Relaxed structures: Pt2AgS3

One point defect at a time was put into Pt2AgS3: Pt-on-Ag antisite; S-on-Pt antisite (6-fold site). The perfect cell has 36 atoms. Its lattice was held, and the atoms relaxed.

A neutral Pt-on-Ag antisite in Pt2AgS3 (P-3m1), 36-atom cell, spin-polarized, relaxed in r2SCAN (VASP):
{"group": "R3", "cell": {"a": 12.292, "c": 15.458}, "sites": [["Ag", "3a", 0, 0, 0.5387], ["Ag", "3a", 0, 0, 0.8768], ["Ag", "9b", 0.0036, 0.6751, 0.4582], ["Pt", "3a", 0, 0, 0.2019], ["Pt", "9b", 0.0007, 0.3334, 0.6677], ["Pt", "9b", 0.001, 0.835, 0.0052], ["Pt", "9b", 0.1665, 0.6668, 0.333], ["Pt", "9b", 0.1667, 0.1661, 0.3257], ["S", "9b", 0.0001, 0.1602, 0.7431], ["S", "9b", 0.0006, 0.1588, 0.404], ["S", "9b", 0.0066, 0.5071, 0.5907], ["S", "9b", 0.1528, 0.001, 0.0868], ["S", "9b", 0.1618, 0.825, 0.5932], ["S", "9b", 0.1618, 0.825, 0.2533]]}

A neutral Pt-on-Ag antisite in Pt2AgS3 (P-3m1), 36-atom cell, spin-polarized, relaxed in PBEsol (GPAW):
{"group": "R3", "cell": {"a": 12.229, "c": 14.964}, "sites": [["Ag", "3a", 0, 0, 0.4568], ["Ag", "3a", 0, 0, 0.7948], ["Ag", "9b", 0.0066, 0.6701, 0.5416], ["Pt", "3a", 0, 0, 0.1291], ["Pt", "9b", 0.0001, 0.3342, 0.9989], ["Pt", "9b", 0.0004, 0.8333, 0.0068], ["Pt", "9b", 0.0004, 0.8334, 0.6672], ["Pt", "9b", 0.1661, 0.1652, 0.3286], ["S", "9b", 0.001, 0.1523, 0.2444], ["S", "9b", 0.003, 0.5086, 0.4163], ["S", "9b", 0.0031, 0.5086, 0.0763], ["S", "9b", 0.1586, 0.0005, 0.9264], ["S", "9b", 0.16, 0.0005, 0.5879], ["S", "9b", 0.1653, 0.8262, 0.0786]]}

A neutral S-on-Pt antisite (6-fold site) in Pt2AgS3 (P-3m1), 36-atom cell, relaxed in r2SCAN (VASP):
{"group": "R-3", "cell": {"a": 12.292, "c": 15.458}, "sites": [["Ag", "18f", 0, 0.3325, 0.7929], ["Pt", "6c", 0, 0, 0.3338], ["Pt", "9e", 0, 0.5, 0], ["Pt", "18f", 0.0022, 0.5009, 0.6671], ["S", "3a", 0, 0, 0], ["S", "18f", 0.0002, 0.1762, 0.9195], ["S", "18f", 0.0009, 0.1737, 0.5904], ["S", "18f", 0.001, 0.8274, 0.742]]}

A neutral S-on-Pt antisite (6-fold site) in Pt2AgS3 (P-3m1), 36-atom cell, relaxed in PBEsol (GPAW):
{"group": "R-3", "cell": {"a": 12.229, "c": 14.964}, "sites": [["Ag", "18f", 0.0001, 0.3336, 0.8738], ["Pt", "6c", 0, 0, 0.3335], ["Pt", "9e", 0, 0.5, 0], ["Pt", "18f", 0.0033, 0.5019, 0.6669], ["S", "3a", 0, 0, 0], ["S", "18f", 0.0001, 0.1758, 0.0834], ["S", "18f", 0.0013, 0.1745, 0.7445], ["S", "18f", 0.0014, 0.827, 0.5882]]}
